Relaxed structures from a DFT study of a regular Hf-O bond near the interface of orthorhombic Hf0.5Zr0.5O2(100) on amorphous SiO2

They can include metastable forms and reference structures, such as a clean host or a free molecule. Learned potentials proposed many of the starting structures, and made any amorphous part.

A reaction's end (H2Hf25O175Si37Zr25), relaxed in r2SCAN:
264
Lattice="11.3069 0 0 0.0483 11.343 0 0 0 25.8547" pbc="T T T"
O 11.164 10.26 0.013
O 6.702 1.067 0.133
O 2.856 6.001 0.141
O 4.925 7.644 0.22
O 7.242 8.834 0.248
O 9.282 1.871 0.263
O 0.324 6.774 0.297
O 4.856 4.111 0.374
O 2.42 10.909 0.364
Zr 2.396 1.831 0.942
Zr 9.09 4.115 0.925
Hf 1.074 4.966 0.922
Hf 3.538 9.295 1.049
Zr 11.275 8.599 1.175
Hf 5.886 2.773 1.333
Zr 4.622 5.828 1.281
Zr 6.808 10.696 1.251
Hf 10.442 0.601 1.416
Hf 8.208 7.392 1.388
O 8.774 10.726 1.722
O 4.229 1.591 1.762
O 10.895 3.683 1.803
O 6.573 6.188 1.835
O 1.845 8.435 1.858
O 0.914 1.085 2.443
O 7.662 3.317 2.402
O 2.001 3.407 2.423
O 5.301 10.075 2.386
O 9.892 7.923 2.546
O 3.176 5.58 2.643
O 8.872 5.604 2.567
O 6.463 1.014 2.714
O 4.14 7.912 2.652
O 11.021 10.23 2.666
O 0.675 6.124 2.916
O 5.259 4.03 2.978
O 7.464 8.651 2.971
O 2.991 10.721 3.015
O 9.762 1.615 3.08
Zr 4.581 0.509 3.606
Zr 0.235 2.852 3.599
Zr 7.033 5.114 3.632
Zr 2.398 7.323 3.607
Zr 9.25 9.693 3.707
Hf 7.923 1.813 3.993
Hf 3.397 4.076 4.002
Hf 10.281 6.304 3.997
Hf 5.627 8.581 3.953
Hf 1.239 10.883 3.967
O 3.468 1.986 4.438
O 10.303 4.242 4.491
O 5.787 6.518 4.451
O 1.226 8.793 4.481
O 8.066 11.094 4.507
O 0.486 1.282 5.014
O 7.264 3.557 5.037
O 9.541 8.09 5.049
O 5.043 10.33 5.01
O 2.723 5.811 5.11
O 1.648 3.558 5.216
O 8.441 5.839 5.214
O 10.692 10.372 5.241
O 6.147 1.293 5.294
O 3.923 8.075 5.261
O 9.143 2.018 5.707
O 4.652 4.243 5.7
O 0.153 6.523 5.699
O 6.928 8.8 5.7
O 2.451 11.084 5.714
Zr 2.29 1.813 6.289
Zr 9.085 4.085 6.274
Zr 4.54 6.334 6.274
Zr 0.056 8.63 6.258
Zr 6.823 10.894 6.273
Hf 10.352 0.635 6.569
Hf 5.822 2.865 6.64
Hf 8.102 7.426 6.592
Hf 3.626 9.685 6.598
Hf 1.326 5.131 6.656
O 6.409 6.251 7.091
O 1.901 8.58 7.115
O 4.128 1.704 7.174
O 10.91 3.977 7.151
O 8.65 10.811 7.162
O 0.818 1.109 7.579
O 5.383 10.216 7.636
O 7.603 3.44 7.7
O 3.108 5.644 7.682
O 9.841 8.008 7.65
O 8.762 5.713 7.844
O 11.024 10.226 7.794
O 6.534 1.135 7.936
O 1.927 3.389 7.933
O 4.228 7.973 7.861
O 9.732 1.738 8.29
O 0.708 6.328 8.302
O 5.225 3.916 8.391
O 3.097 10.768 8.416
O 7.476 8.554 8.469
Zr 6.91 5.213 8.892
Zr 2.45 7.442 8.896
Zr 9.224 9.794 8.891
Zr 4.786 0.602 8.984
Zr 0.07 2.89 8.972
Hf 1.21 10.851 9.102
Hf 10.175 6.514 9.183
Hf 7.915 1.969 9.3
Hf 3.391 4.054 9.307
Hf 5.616 8.627 9.251
O 5.502 6.438 9.583
O 1.168 8.796 9.639
O 10.384 4.519 9.79
O 3.493 1.93 9.909
O 8.256 0 10.048
O 0.639 1.228 10.088
O 2.684 5.849 10.246
O 9.533 8.237 10.288
O 5.479 10.42 10.264
O 10.716 10.439 10.322
O 7.339 3.727 10.406
O 8.376 6.027 10.431
O 6.154 1.599 10.563
O 1.578 3.557 10.612
O 3.815 8.269 10.583
O 9.478 2.351 10.747
O 4.512 4.227 11.022
O 11.311 6.65 10.994
O 2.261 10.883 11.08
O 6.37 8.014 11.188
Zr 9.075 4.291 11.431
Zr 0.095 8.752 11.439
Zr 2.186 1.632 11.463
Zr 4.465 6.397 11.453
Hf 10.016 0.562 11.612
Zr 6.786 0.03 11.801
Hf 1.178 5.297 11.812
H 6.176 8.671 11.87
Hf 8.346 7.498 11.982
Hf 5.898 3.337 12.216
O 7.997 9.63 12.227
Hf 3.308 9.638 12.272
O 6.142 5.579 12.4
O 1.783 8.406 12.353
O 10.868 4 12.501
O 8.407 0.787 12.643
O 0.292 1.51 12.604
O 2.903 5.885 12.775
O 10.757 10.374 12.905
O 3.366 0.942 12.973
O 8.819 5.726 12.998
O 10.054 8.053 12.999
O 5.91 1.456 13.135
O 5.228 10.468 13.066
H 7.909 9.619 13.197
O 1.898 3.322 13.258
O 7.74 3.598 13.273
O 4.735 7.42 13.34
Si 0.293 2.899 13.409
O 4.496 3.534 13.645
O 0.728 5.917 13.744
Si 6.102 6.655 13.72
O 7.284 7.725 13.676
Si 4.711 0.546 13.786
Si 10.36 9.279 14.034
Si 8.049 4.916 14.222
O 2.823 9.923 14.215
Si 2.207 6.202 14.283
Si 3.11 3.588 14.416
O 6.646 5.565 14.825
O 11.092 2.734 14.881
O 0.36 8.934 14.869
O 9.147 9.542 15.085
O 2.811 4.976 15.166
O 2.49 7.5 15.18
Si 1.946 9.022 15.209
O 4.705 0.704 15.412
O 2.826 2.419 15.501
O 9.039 4.882 15.489
O 0.39 0.323 15.954
Si 11.096 1.796 16.192
Si 4.067 1.868 16.378
O 9.596 7.348 16.456
O 9.54 1.609 16.579
O 5.047 3.166 16.552
Si 9.221 8.925 16.613
O 1.845 9.614 16.738
Si 9.543 5.763 16.764
Si 0.557 10.525 17.127
O 10.942 5.093 17.226
O 0.578 2.639 17.323
O 7.506 3.066 17.32
O 10.449 9.716 17.337
O 7.797 9.11 17.409
Si 8.727 2.176 17.849
Si 6.045 3.571 17.76
O 3.637 1.425 17.883
O 8.628 5.553 18.06
Si 11.148 3.793 18.185
O 6.097 5.141 18.179
O 0.756 0.031 18.488
O 8.142 0.918 18.66
O 9.758 3.101 18.706
Si 7.085 8.885 18.881
O 5.577 2.711 19.049
Si 7.362 5.79 19
O 5.468 9.008 19.159
Si 4.246 1.842 19.347
O 7.354 7.362 19.303
O 0.736 4.212 19.437
O 1.284 6.842 19.682
O 7.774 9.95 19.88
Si 8.458 0.038 19.973
O 0.605 9.346 19.976
Si 0.319 10.921 19.961
O 4.677 0.503 20.116
O 10.068 11.164 20.153
O 3.312 2.662 20.406
O 7.512 5.042 20.421
Si 1.19 5.393 20.408
O 3.1 8.671 20.406
Si 1.556 8.197 20.536
Si 4.705 8.754 20.592
O 2.662 5.109 20.979
O 1.013 0.398 21.119
O 7.971 0.877 21.238
O 5.11 4.357 21.198
O 5.22 7.411 21.341
Si 3.602 3.902 21.446
Si 4.687 0.131 21.698
Si 6.614 4.606 21.691
O 0.182 5.505 21.674
O 5.086 9.908 21.67
O 1.035 7.947 22.058
O 7.235 3.24 22.266
O 3.269 0.368 22.377
Si 7.233 1.643 22.414
Si 1.7 0.629 22.548
O 5.738 1.044 22.52
O 6.525 5.753 22.836
Si 0.439 6.631 22.817
Si 5.479 6.995 22.889
O 3.416 3.65 23.042
O 1.417 2.12 23.12
O 4.097 6.655 23.644
O 10.387 6.783 23.669
O 6.171 8.202 23.743
O 1.211 10.912 23.661
O 8.078 1.364 23.771
O 1.61 6.225 23.837
Si 2.516 2.833 24.121
Si 2.827 6.941 24.647
O 3.299 1.71 24.961
O 2.661 8.472 25.138
Si 5.863 8.667 25.243
Si 1.117 11.092 25.247
Si 7.907 1.895 25.262
Si 10.172 6.442 25.255
O 1.86 3.575 25.465
O 10.667 4.792 25.497
O 7.42 3.401 25.61
O 5.191 10.097 25.612
O 0.569 1.219 25.766
O 8.622 5.896 25.8
O 9.663 7.984 25.849

A reaction's end (H2Hf25O175Si37Zr25), relaxed in r2SCAN:
264
Lattice="11.3069 0 0 0.0483 11.343 0 0 0 25.8547" pbc="T T T"
O 11.17 10.269 0.008
O 6.7 1.082 0.122
O 2.863 6.013 0.14
O 4.94 7.647 0.206
O 7.25 8.846 0.239
O 9.281 1.89 0.267
O 0.328 6.784 0.298
O 4.858 4.127 0.371
O 2.424 10.918 0.36
Zr 2.395 1.843 0.937
Zr 9.092 4.13 0.924
Hf 1.08 4.974 0.916
Hf 3.545 9.301 1.033
Zr 11.275 8.61 1.175
Zr 6.808 10.709 1.238
Hf 5.886 2.788 1.328
Zr 4.625 5.844 1.282
Hf 10.44 0.612 1.409
Hf 8.21 7.405 1.386
O 8.772 10.739 1.71
O 4.229 1.608 1.757
O 10.895 3.694 1.798
O 6.576 6.202 1.841
O 1.85 8.446 1.848
O 0.909 1.097 2.437
O 7.66 3.332 2.405
O 1.999 3.419 2.41
O 5.3 10.09 2.375
O 9.89 7.934 2.546
O 3.171 5.593 2.639
O 8.871 5.617 2.569
O 4.149 7.913 2.627
O 6.465 1.028 2.698
O 11.014 10.242 2.656
O 0.669 6.131 2.918
O 5.259 4.047 2.975
O 7.463 8.665 2.961
O 2.99 10.729 3.007
O 9.757 1.623 3.079
Zr 4.58 0.525 3.594
Zr 0.227 2.863 3.594
Zr 7.037 5.125 3.632
Zr 2.4 7.339 3.596
Zr 9.246 9.704 3.702
Hf 5.625 8.595 3.939
Hf 7.916 1.825 3.985
Hf 3.392 4.086 3.993
Hf 10.279 6.31 4
Hf 1.233 10.894 3.954
O 3.451 1.995 4.42
O 10.284 4.244 4.487
O 5.797 6.533 4.461
O 1.203 8.8 4.465
O 8.048 11.106 4.488
O 0.474 1.292 5.008
O 7.26 3.568 5.044
O 9.531 8.102 5.048
O 5.041 10.342 5.004
O 2.717 5.82 5.105
O 1.64 3.567 5.201
O 8.433 5.842 5.229
O 3.9 8.087 5.211
O 10.682 10.391 5.231
O 6.123 1.318 5.261
O 9.117 2.018 5.724
O 4.645 4.255 5.691
O 0.146 6.529 5.701
O 6.913 8.803 5.686
O 2.447 11.09 5.684
Zr 11.342 8.643 6.243
Zr 2.277 1.815 6.262
Zr 9.071 4.085 6.285
Zr 4.537 6.351 6.251
Zr 6.821 10.916 6.252
Hf 10.333 0.64 6.582
Hf 5.826 2.886 6.631
Hf 1.324 5.138 6.642
Hf 8.075 7.432 6.603
Hf 3.62 9.687 6.57
O 4.117 1.743 7.149
O 10.91 3.964 7.12
O 6.381 6.246 7.146
O 1.905 8.551 7.078
O 8.653 10.802 7.122
O 0.805 1.13 7.572
O 9.847 7.969 7.642
O 5.374 10.233 7.637
O 7.586 3.446 7.726
O 3.103 5.662 7.686
O 4.287 7.951 7.783
O 11.018 10.228 7.781
O 6.524 1.147 7.853
O 1.946 3.4 7.906
O 8.736 5.702 7.868
O 0.683 6.257 8.323
O 3.04 10.783 8.33
O 9.721 1.736 8.355
O 5.205 3.98 8.414
O 7.468 8.563 8.41
Zr 2.451 7.45 8.828
Zr 4.744 0.636 8.923
Zr 0.128 2.885 8.921
Zr 6.908 5.223 8.933
Zr 9.207 9.757 8.86
Hf 1.2 10.85 9.111
Hf 10.166 6.467 9.188
Hf 5.595 8.693 9.232
Hf 7.865 1.939 9.302
Hf 3.376 4.037 9.336
O 1.105 8.774 9.591
O 10.286 4.391 9.769
O 3.447 1.953 9.87
O 5.747 6.632 9.858
O 8.216 11.24 9.934
O 0.557 1.23 10.08
O 2.657 5.843 10.271
O 3.746 8.23 10.291
O 9.517 8.205 10.273
O 5.15 10.424 10.268
O 10.685 10.41 10.334
O 6.129 1.427 10.396
O 7.242 3.726 10.46
O 8.365 5.991 10.463
O 1.556 3.559 10.607
O 9.185 2.201 10.994
O 11.264 6.586 11.017
O 2.257 10.899 11.028
O 4.524 4.242 11.067
O 6.852 8.862 11.23
Zr 2.16 1.586 11.448
Zr 9.048 4.231 11.439
Zr 4.346 6.474 11.45
Zr 0.133 8.711 11.422
Hf 9.988 0.447 11.632
Zr 6.688 11.213 11.638
Hf 1.199 5.301 11.848
H 6.133 8.644 11.897
Hf 8.336 7.474 11.968
O 1.832 8.329 12.246
Hf 3.416 9.566 12.248
Hf 5.849 3.546 12.404
O 10.863 3.995 12.484
O 0.262 1.5 12.589
O 4.697 8.047 12.617
O 8.42 11.217 12.563
O 5.899 5.694 12.728
O 2.946 5.896 12.9
O 9.908 8.217 12.933
O 10.935 10.385 12.92
O 3.403 1.124 12.96
O 5.997 1.549 12.992
O 8.896 5.756 12.966
O 5.202 10.607 13.066
O 1.863 3.358 13.283
O 7.843 3.63 13.31
Si 0.274 2.884 13.393
O 7.208 7.789 13.571
Si 4.774 0.719 13.725
O 0.684 5.978 13.731
O 4.457 3.559 13.811
Si 10.331 9.362 14.027
Si 6.184 6.665 14.091
O 2.768 9.929 14.135
Si 8.311 4.909 14.253
Si 2.143 6.201 14.341
Si 3.017 3.599 14.499
O 0.313 8.862 14.828
O 11.064 2.712 14.859
O 7.04 5.574 14.969
H 4.384 7.67 14.979
Si 1.889 9.058 15.147
O 9.168 9.616 15.119
O 5.062 7.02 15.17
O 2.474 7.541 15.156
O 2.63 4.958 15.263
O 4.78 0.846 15.353
O 9.388 4.867 15.451
O 2.772 2.404 15.56
O 0.361 0.349 15.965
Si 11.068 1.823 16.2
Si 4.077 1.913 16.383
O 9.638 7.384 16.445
O 9.514 1.639 16.59
O 4.995 3.251 16.584
Si 9.249 8.958 16.621
O 1.833 9.649 16.672
Si 9.638 5.802 16.773
Si 0.57 10.555 17.132
O 0.545 2.683 17.318
O 7.484 3.107 17.291
O 11.01 5.199 17.384
O 7.826 9.127 17.415
O 10.476 9.736 17.364
Si 6.032 3.624 17.764
O 3.69 1.409 17.879
Si 8.701 2.225 17.852
O 8.59 5.566 17.959
Si 11.155 3.82 18.235
O 6.083 5.183 18.207
O 0.823 0.037 18.493
O 8.118 0.975 18.678
O 9.735 3.153 18.705
Si 7.11 8.897 18.882
O 5.605 2.731 19.047
Si 7.385 5.816 18.975
O 5.492 8.998 19.157
Si 4.287 1.846 19.344
O 7.416 7.381 19.314
O 0.755 4.154 19.505
O 1.288 6.821 19.691
O 7.781 9.982 19.875
Si 8.474 0.065 19.96
O 0.617 9.342 19.97
Si 0.343 10.921 19.952
O 4.721 0.508 20.113
O 10.09 11.186 20.083
O 3.346 2.663 20.402
O 7.551 5.05 20.392
Si 1.206 5.377 20.432
O 3.11 8.659 20.388
Si 1.565 8.188 20.529
Si 4.716 8.747 20.583
O 2.683 5.109 20.996
O 1.016 0.393 21.125
O 5.137 4.371 21.186
O 8.031 0.875 21.259
O 5.231 7.407 21.334
Si 3.634 3.903 21.443
Si 4.711 0.131 21.692
Si 6.647 4.616 21.663
O 0.195 5.502 21.694
O 5.086 9.903 21.664
O 1.048 7.951 22.054
O 7.258 3.245 22.237
O 3.29 0.381 22.363
Si 7.261 1.65 22.407
Si 1.72 0.635 22.544
O 5.771 1.036 22.512
O 6.559 5.76 22.815
Si 0.452 6.641 22.822
Si 5.499 6.991 22.88
O 3.452 3.644 23.04
O 1.438 2.128 23.11
O 4.119 6.646 23.641
O 10.399 6.8 23.672
O 6.186 8.203 23.733
O 1.232 10.921 23.659
O 8.096 1.389 23.774
O 1.624 6.234 23.838
Si 2.536 2.841 24.114
Si 2.848 6.945 24.64
O 3.308 1.717 24.962
O 2.683 8.479 25.124
Si 5.875 8.673 25.23
Si 1.123 11.102 25.243
Si 7.909 1.913 25.262
Si 10.178 6.455 25.255
O 1.87 3.586 25.454
O 10.67 4.803 25.494
O 7.42 3.418 25.612
O 5.199 10.102 25.598
O 0.571 1.229 25.759
O 8.626 5.909 25.799
O 9.668 7.996 25.848

A reaction's end (H2Hf25O175Si37Zr25), relaxed in r2SCAN:
264
Lattice="11.3069 0 0 0.0483 11.343 0 0 0 25.8547" pbc="T T T"
O 9.688 7.997 0.008
O 11.19 10.274 0.031
O 6.731 1.073 0.162
O 2.88 6.011 0.164
O 4.95 7.652 0.226
O 7.266 8.846 0.249
O 9.308 1.889 0.285
O 0.348 6.788 0.316
O 4.877 4.12 0.401
O 2.447 10.923 0.375
Zr 9.114 4.13 0.95
Zr 2.42 1.848 0.96
Hf 1.095 4.982 0.955
Hf 3.558 9.305 1.063
Zr 11.296 8.613 1.194
Zr 4.647 5.842 1.303
Zr 6.835 10.698 1.278
Hf 10.466 0.617 1.439
Hf 5.91 2.784 1.363
Hf 8.231 7.406 1.401
O 8.801 10.745 1.738
O 4.252 1.599 1.777
O 10.919 3.691 1.826
O 6.599 6.201 1.855
O 1.866 8.448 1.877
O 7.689 3.326 2.43
O 2.027 3.418 2.443
O 5.317 10.09 2.404
O 0.94 1.095 2.462
O 8.899 5.616 2.582
O 9.912 7.934 2.561
O 6.483 1.028 2.746
O 3.202 5.591 2.666
O 4.164 7.919 2.656
O 11.04 10.242 2.687
O 0.7 6.131 2.933
O 5.287 4.041 3.001
O 7.484 8.686 2.961
O 3.011 10.728 3.029
O 9.787 1.624 3.109
Zr 4.597 0.516 3.626
Zr 0.262 2.861 3.624
Zr 2.426 7.338 3.626
Zr 7.063 5.124 3.655
Zr 9.272 9.705 3.728
Hf 7.949 1.821 4.024
Hf 3.428 4.089 4.027
Hf 10.307 6.31 4.019
Hf 5.65 8.599 3.964
Hf 1.259 10.891 3.988
O 3.494 1.997 4.455
O 10.329 4.247 4.512
O 5.823 6.539 4.466
O 1.24 8.801 4.497
O 8.09 11.107 4.524
O 0.508 1.291 5.037
O 5.066 10.346 5.035
O 7.295 3.565 5.064
O 2.752 5.824 5.13
O 9.57 8.101 5.06
O 1.678 3.566 5.236
O 8.471 5.839 5.223
O 6.183 1.305 5.339
O 3.94 8.092 5.259
O 10.716 10.392 5.277
O 4.686 4.261 5.718
O 0.184 6.529 5.72
O 6.961 8.818 5.674
O 2.478 11.09 5.717
O 9.167 2.022 5.759
Zr 2.308 1.813 6.296
Zr 9.109 4.09 6.305
Zr 4.576 6.358 6.291
Zr 0.075 8.64 6.282
Zr 6.856 10.9 6.298
Hf 10.367 0.641 6.621
Hf 8.121 7.437 6.598
Hf 3.653 9.688 6.619
Hf 5.86 2.889 6.671
Hf 1.364 5.146 6.67
O 6.433 6.238 7.113
O 1.931 8.566 7.129
O 4.14 1.747 7.186
O 10.953 3.976 7.162
O 8.682 10.841 7.173
O 0.83 1.138 7.612
O 9.889 7.967 7.65
O 7.629 3.441 7.728
O 3.147 5.667 7.704
O 5.405 10.247 7.671
O 8.784 5.7 7.85
O 11.037 10.229 7.839
O 1.994 3.405 7.946
O 4.289 7.984 7.862
O 6.527 1.172 7.988
O 0.745 6.279 8.348
O 7.509 8.578 8.332
O 9.765 1.76 8.424
O 5.242 3.971 8.426
O 3.062 10.825 8.376
Zr 6.955 5.23 8.924
Zr 2.506 7.447 8.892
Zr 9.215 9.748 8.905
Zr 4.745 0.655 8.976
Zr 0.176 2.899 8.963
Hf 10.2 6.449 9.198
Hf 1.218 10.844 9.158
Hf 5.699 8.73 9.298
Hf 7.935 1.937 9.362
Hf 3.428 4.061 9.358
O 5.729 6.636 9.711
O 1.198 8.787 9.656
O 10.311 4.379 9.816
O 3.522 1.988 9.977
O 8.262 11.283 9.967
O 0.612 1.229 10.132
O 2.731 5.839 10.269
O 9.584 8.17 10.253
O 5.136 10.48 10.282
O 7.307 3.712 10.423
O 8.394 5.993 10.419
O 10.708 10.4 10.383
O 3.872 8.219 10.507
O 1.601 3.565 10.639
O 6.183 1.476 10.652
O 11.315 6.565 11.025
O 6.996 8.971 10.97
O 9.188 2.223 11.137
O 4.666 4.304 11.062
O 2.285 10.876 11.114
Zr 2.189 1.577 11.521
Zr 9.057 4.301 11.5
Zr 4.506 6.43 11.457
Zr 0.118 8.679 11.457
Hf 10.026 0.446 11.69
Zr 6.749 10.99 11.703
Hf 1.252 5.294 11.853
Hf 8.171 7.569 11.903
Hf 5.927 3.078 12.132
O 6.366 6.392 12.281
O 1.827 8.268 12.294
Hf 3.391 9.508 12.266
O 10.888 4.024 12.525
O 0.296 1.514 12.647
O 8.483 11.146 12.601
O 3.021 5.849 12.844
O 9.863 8.226 12.897
O 3.49 1.083 12.98
O 8.825 5.822 13
O 10.993 10.362 12.97
O 4.609 7.828 13.065
O 5.157 10.438 13.106
O 6.103 1.305 13.171
O 7.526 3.793 13.226
O 1.911 3.346 13.29
Si 0.304 2.914 13.433
O 4.571 3.488 13.615
O 7.281 8.3 13.593
Si 4.794 0.553 13.798
O 0.8 5.919 13.791
Si 6.038 7.31 13.779
Si 10.331 9.311 14.025
Si 7.88 5.138 14.148
O 2.714 9.921 14.143
Si 2.282 6.171 14.312
Si 3.186 3.572 14.398
O 6.566 5.956 14.657
O 0.31 8.724 14.813
O 11.065 2.73 14.895
Si 1.869 9.002 15.137
O 2.917 4.962 15.193
O 2.604 7.519 15.167
O 9.222 9.643 15.154
O 4.747 0.712 15.428
H 4.295 7.818 15.396
O 5.284 7.856 15.429
O 2.86 2.418 15.495
O 8.794 4.963 15.476
O 0.362 0.312 15.983
H 5.571 7.25 16.127
Si 11.073 1.791 16.208
Si 4.098 1.878 16.379
O 9.545 7.367 16.436
O 5.059 3.197 16.545
O 9.517 1.606 16.606
Si 9.242 8.955 16.636
Si 9.456 5.776 16.719
O 1.809 9.582 16.669
O 10.853 5.042 17.092
Si 0.571 10.513 17.149
O 0.558 2.634 17.339
O 7.504 3.115 17.329
O 7.816 9.143 17.44
O 10.484 9.687 17.404
Si 6.044 3.622 17.753
O 3.674 1.444 17.889
Si 8.703 2.2 17.865
Si 11.108 3.821 18.143
O 6.104 5.212 18.132
O 8.644 5.595 18.093
O 0.905 11.33 18.507
O 8.071 0.969 18.687
O 9.742 3.121 18.714
Si 7.105 8.928 18.912
Si 7.363 5.827 19.008
O 5.564 2.799 19.057
O 5.483 9.053 19.173
O 7.347 7.395 19.327
Si 4.263 1.885 19.354
O 0.696 4.319 19.365
O 1.29 6.907 19.691
O 7.803 9.983 19.914
Si 8.46 0.089 19.98
Si 0.333 10.959 19.975
O 4.733 0.563 20.131
O 0.557 9.379 20.084
O 10.085 11.271 20.06
O 3.304 2.683 20.407
O 7.482 5.05 20.41
Si 1.177 5.445 20.386
O 3.096 8.742 20.398
Si 1.561 8.243 20.576
Si 4.702 8.801 20.603
O 2.647 5.123 20.945
O 0.997 0.449 21.141
O 5.092 4.384 21.217
O 8.007 0.9 21.275
O 5.199 7.45 21.348
Si 3.581 3.926 21.449
Si 4.703 0.177 21.711
Si 6.6 4.626 21.697
O 0.188 5.536 21.668
O 5.087 9.951 21.681
O 1.097 7.947 22.104
O 7.233 3.267 22.271
O 3.274 0.423 22.361
Si 7.252 1.671 22.44
Si 1.704 0.664 22.564
O 5.759 1.066 22.55
O 6.53 5.79 22.825
Si 0.467 6.631 22.839
Si 5.477 7.026 22.893
O 3.391 3.683 23.044
O 1.409 2.146 23.146
O 4.104 6.667 23.653
O 10.414 6.788 23.687
O 6.173 8.231 23.745
O 1.239 10.933 23.674
O 8.099 1.403 23.794
O 1.629 6.205 23.861
Si 2.516 2.859 24.14
Si 2.841 6.944 24.667
O 3.311 1.734 24.965
O 2.674 8.477 25.153
Si 7.929 1.911 25.293
Si 10.197 6.454 25.276
Si 5.883 8.683 25.253
Si 1.142 11.108 25.264
O 1.875 3.593 25.491
O 10.69 4.806 25.524
O 7.437 3.415 25.643
O 5.21 10.109 25.632
O 0.593 1.233 25.784
O 8.644 5.908 25.814
